Relaxed structures: I-42d SiO2(100) on Cmc21 Sr2Nb2O7(010)

2 cells of SiO2(100) on 3 of Sr2Nb2O7(010), with [001] along [10-1]; the film is strained by +0.1% and −4.9% in the plane and +1.2% along its normal. The learned potential PET-MAD placed the film on the substrate, for up to three pairs of terminations. DFT then relaxed up to 6 Å on each side of the interface, with the rest of the substrate held and the rest of the film rigid, and the same atoms of each slab alone.

The interface (24 Nb, 148 O, 32 Si and 24 Sr atoms), relaxed in r2SCAN+rVV10:
228
Lattice="3.9609 5.7132 0 -7.9218 5.7132 0 0 0 60.48" pbc="T T F"
O 0.003 1.044 7.397
O -3.958 6.757 7.397
O 0.003 6.757 7.397
O -3.958 3.892 7.775
O 0.003 3.892 7.775
O -3.958 9.605 7.775
Sr -1.979 2.408 8.086
Sr -5.94 8.121 8.086
Sr -1.979 8.121 8.086
Nb -3.956 5.456 8.669
Nb 0.005 5.456 8.669
Nb -3.956 11.169 8.669
O -5.94 5.666 9.051
O -1.979 5.666 9.051
O 1.982 5.666 9.051
O 0.002 1.749 10.078
O -3.959 7.462 10.078
O 0.002 7.462 10.078
O -3.959 4.607 10.622
O 0.002 4.607 10.622
O -3.959 10.32 10.622
Nb -3.949 2.877 11.533
Nb 0.012 2.877 11.533
Nb -3.949 8.59 11.533
Sr -5.936 5.734 11.685
Sr -1.975 5.734 11.685
Sr 1.986 5.734 11.685
O -1.979 2.993 11.767
O 1.982 2.993 11.767
O -1.979 8.706 11.767
O 0 1.424 12.874
O -3.961 7.137 12.874
O 0 7.137 12.874
O -3.961 4.28 13.29
O 0 4.28 13.29
O -3.961 9.994 13.29
O -5.941 5.855 14.385
O -1.98 5.855 14.385
O 1.981 5.855 14.385
Sr -1.98 2.875 14.46
Sr 1.981 2.875 14.46
Sr -1.98 8.588 14.46
Nb 0 0.006 14.636
Nb -3.961 5.72 14.636
Nb 0 5.72 14.636
O 0 1.74 15.554
O -3.961 7.453 15.554
O 0 7.453 15.554
O -3.961 4.558 16.057
O 0 4.558 16.057
O -3.961 10.271 16.057
O -1.98 2.883 17.109
O 1.981 2.883 17.109
O -1.98 8.596 17.109
Nb 0 2.689 17.411
Nb -3.961 8.402 17.411
Nb 0 8.402 17.411
O 0 1.18 18.423
O -3.961 6.893 18.423
O 0 6.893 18.423
Sr -5.941 5.352 18.579
Sr -1.98 5.352 18.579
Sr 1.981 5.352 18.579
O -3.961 3.9 18.825
O 0 3.899 18.825
O -3.961 9.613 18.825
O -5.941 6.756 20.666
O -1.981 6.756 20.666
O 1.981 6.756 20.666
Sr 0 2.495 20.911
Sr -3.961 8.209 20.911
Sr 0 8.209 20.911
O -1.98 4.036 21.067
O 1.981 4.036 21.067
O -1.98 9.749 21.067
Nb -5.941 5.546 22.079
Nb -1.98 5.546 22.079
Nb 1.981 5.546 22.079
O 0 0.026 22.381
O -3.961 5.739 22.381
O 0 5.739 22.381
O -1.981 1.701 23.434
O -5.941 7.414 23.434
O -1.981 7.414 23.434
O -5.941 4.597 23.936
O -1.98 4.597 23.936
O 1.981 4.597 23.936
Nb -1.98 2.863 24.854
Nb 1.981 2.863 24.854
Nb -1.98 8.576 24.854
Sr 0 0.018 25.031
Sr -3.961 5.731 25.031
Sr 0 5.731 25.031
O -3.961 2.999 25.105
O 0 2.998 25.105
O -3.961 8.712 25.105
O -5.941 7.137 26.2
O -1.98 7.137 26.2
O 1.981 7.137 26.2
O -1.98 4.28 26.616
O 1.981 4.28 26.616
O -1.98 9.994 26.616
O 0.003 5.91 27.647
O -0.011 0.159 27.719
Sr -0.015 2.901 27.841
O -3.958 5.809 27.752
Sr -3.954 8.573 27.79
Sr -0.021 8.564 27.76
Nb -5.948 5.711 27.937
Nb -1.961 5.72 27.976
Nb 1.965 5.748 27.964
O -1.991 1.756 28.873
O -5.953 7.441 28.918
O -1.987 7.394 28.936
O -6.058 4.496 29.296
O -1.7 4.517 29.357
O 1.862 4.597 29.413
O -4.046 3.019 30.342
O -3.96 8.586 30.366
O 0.042 2.666 30.651
Nb -2.133 2.792 30.78
Nb -5.876 8.266 30.773
Nb -2.024 8.591 30.758
Sr -0.023 5.244 31.447
Sr 3.878 5.77 31.543
O 1.692 6.922 31.596
O -5.694 6.824 31.776
O -1.752 7.1 32.05
O -2.189 9.861 31.975
O -2.071 4.042 32.106
O 2.066 3.926 32.187
Sr -4.122 5.002 33.109
Si -1.381 7.277 33.677
Si 2.513 4.226 33.778
O 3.193 5.63 33.777
O -0.325 6.047 33.979
O -0.826 8.683 34.03
O -4.37 8.771 34.2
O -2.786 6.798 34.471
O 1.116 3.993 34.62
Si 0.257 5.205 35.267
Si -3.668 7.896 35.337
O -1.083 4.662 36.029
O 1.339 6.064 36.134
O -4.916 7.147 36.081
O -2.567 8.686 36.226
O 0.221 0.958 36.397
O -3.756 3.895 36.409
Si -2.209 3.94 36.98
Si 2.635 6.633 36.967
Si -6.185 6.666 37.016
Si -1.321 9.402 37.022
O -1.71 2.449 37.307
O -5.828 5.15 37.421
O 2.725 5.736 38.325
O -6.191 7.612 38.333
O -2.263 4.788 38.356
O -1.152 8.522 38.37
O 0.261 5.197 38.912
O -3.696 8.081 38.91
Si -1.23 5.221 39.519
Si 1.757 5.226 39.519
Si -5.191 8.078 39.519
Si -2.204 8.082 39.519
O 2.249 3.797 40.073
O -1.712 6.653 40.073
O -1.235 4.205 40.771
O 1.761 6.242 40.771
O -5.196 7.062 40.771
O -2.2 9.098 40.771
O 0.264 0.934 41.392
O -3.697 3.79 41.392
Si -1.23 0.936 41.991
Si -5.191 3.793 41.991
Si -2.204 3.797 41.991
Si -6.165 6.654 41.991
O -1.712 2.368 42.545
O -5.673 5.225 42.545
O -2.2 4.813 43.243
O 2.726 5.634 43.243
O -6.161 7.67 43.243
O -1.235 8.49 43.243
O 0.264 5.219 43.865
O -3.697 8.075 43.865
Si -1.23 5.221 44.464
Si 1.757 5.226 44.464
Si -5.191 8.078 44.464
Si -2.204 8.082 44.464
O 2.249 3.797 45.017
O -1.712 6.653 45.017
O -1.235 4.205 45.715
O 1.761 6.242 45.715
O -5.196 7.062 45.715
O -2.2 9.098 45.715
O 0.264 0.934 46.337
O -3.697 3.79 46.337
Si -1.23 0.936 46.936
Si -5.191 3.793 46.936
Si -2.204 3.797 46.936
Si -6.165 6.654 46.936
O -1.712 2.368 47.49
O -5.673 5.225 47.49
O -2.195 4.827 48.181
O 2.726 5.636 48.197
O -6.156 7.684 48.181
O -1.235 8.493 48.197
O 0.278 5.087 48.882
O -3.683 7.943 48.882
Si -1.235 5.135 49.444
Si 1.788 5.154 49.409
Si -5.196 7.992 49.444
Si -2.173 8.011 49.409
O 2.341 3.761 49.983
O -1.62 6.617 49.983
O -1.37 4.029 50.611
O 1.761 6.286 50.617
O -5.331 6.886 50.611
O -2.2 9.143 50.617
O 0.232 0.816 51.544
O -3.729 3.673 51.544
Si -1.225 1.348 51.585
Si -5.186 4.204 51.585
Si -2.153 4.043 52.09
Si -6.114 6.9 52.09
O -1.744 2.455 52.553
O -5.705 5.311 52.553
O -2.034 5.24 53.012
O -5.995 8.096 53.012

The strained slab of I-42d SiO2(100) alone (64 O and 32 Si atoms), relaxed in r2SCAN+rVV10:
96
Lattice="3.9609 5.7132 0 -7.9218 5.7132 0 0 0 34.56" pbc="T T F"
O 2.261 4.047 6.765
O -1.161 8.482 7.777
Si 2.271 3.771 8.243
Si -1.431 7.226 8.567
O -0.327 6.179 9.056
O -4.377 9.093 9.146
O 0.985 3.867 9.228
O -2.875 6.838 9.217
Si 0.28 5.065 10.058
Si -3.687 7.967 10.075
O -4.937 7.264 10.849
O -0.997 4.465 10.866
O 1.529 5.766 10.855
O -2.465 8.674 10.908
O 0.27 0.821 11.147
O -3.708 3.694 11.156
Si -2.177 3.769 11.756
Si 2.701 6.464 11.755
Si -6.128 6.622 11.765
Si -1.263 9.345 11.787
O -1.718 2.26 12.078
O -5.674 5.13 12.158
O -2.247 4.632 13.13
O 2.778 5.605 13.13
O -6.206 7.519 13.116
O -1.171 8.453 13.139
O 0.267 5.115 13.677
O -3.693 7.97 13.677
Si -1.227 5.115 14.291
Si 1.761 5.12 14.291
Si -5.188 7.972 14.291
Si -2.2 7.976 14.291
O 2.252 3.691 14.844
O -1.709 6.547 14.844
O -1.231 4.099 15.542
O 1.764 6.135 15.543
O -5.192 6.956 15.542
O -2.196 8.992 15.543
O 0.267 0.828 16.164
O -3.694 3.684 16.164
Si -2.2 3.692 16.763
Si -6.161 6.548 16.763
Si 2.734 6.543 16.763
Si -1.227 9.4 16.763
O -1.709 2.262 17.317
O -5.67 5.119 17.317
O -2.196 4.707 18.015
O 2.73 5.528 18.014
O -6.158 7.564 18.015
O -1.231 8.384 18.014
O 0.267 5.113 18.636
O -3.694 7.969 18.636
Si -1.227 5.115 19.235
Si 1.761 5.12 19.235
Si -5.188 7.972 19.235
Si -2.2 7.976 19.235
O 2.252 3.691 19.789
O -1.709 6.547 19.789
O -1.231 4.099 20.486
O 1.764 6.135 20.487
O -5.192 6.956 20.486
O -2.196 8.992 20.487
O 0.267 0.828 21.108
O -3.694 3.684 21.108
Si -2.2 3.692 21.707
Si -6.161 6.548 21.707
Si 2.734 6.543 21.707
Si -1.227 9.4 21.707
O -1.709 2.262 22.261
O -5.67 5.119 22.261
O -2.192 4.721 22.953
O 2.73 5.53 22.969
O -6.153 7.578 22.953
O -1.231 8.387 22.969
O 0.282 4.981 23.654
O -3.679 7.837 23.654
Si -1.231 5.029 24.215
Si 1.792 5.048 24.181
Si -5.192 7.886 24.215
Si -2.169 7.905 24.181
O 2.344 3.655 24.755
O -1.617 6.511 24.755
O -1.367 3.923 25.382
O 1.764 6.18 25.388
O -5.328 6.78 25.382
O -2.197 9.037 25.388
O 0.235 0.71 26.316
O -3.726 3.567 26.316
Si -1.222 1.242 26.356
Si -5.183 4.098 26.356
Si -2.15 3.937 26.861
Si -6.111 6.794 26.861
O -1.741 2.349 27.324
O -5.702 5.205 27.324
O -2.03 5.134 27.784
O -5.991 7.99 27.784
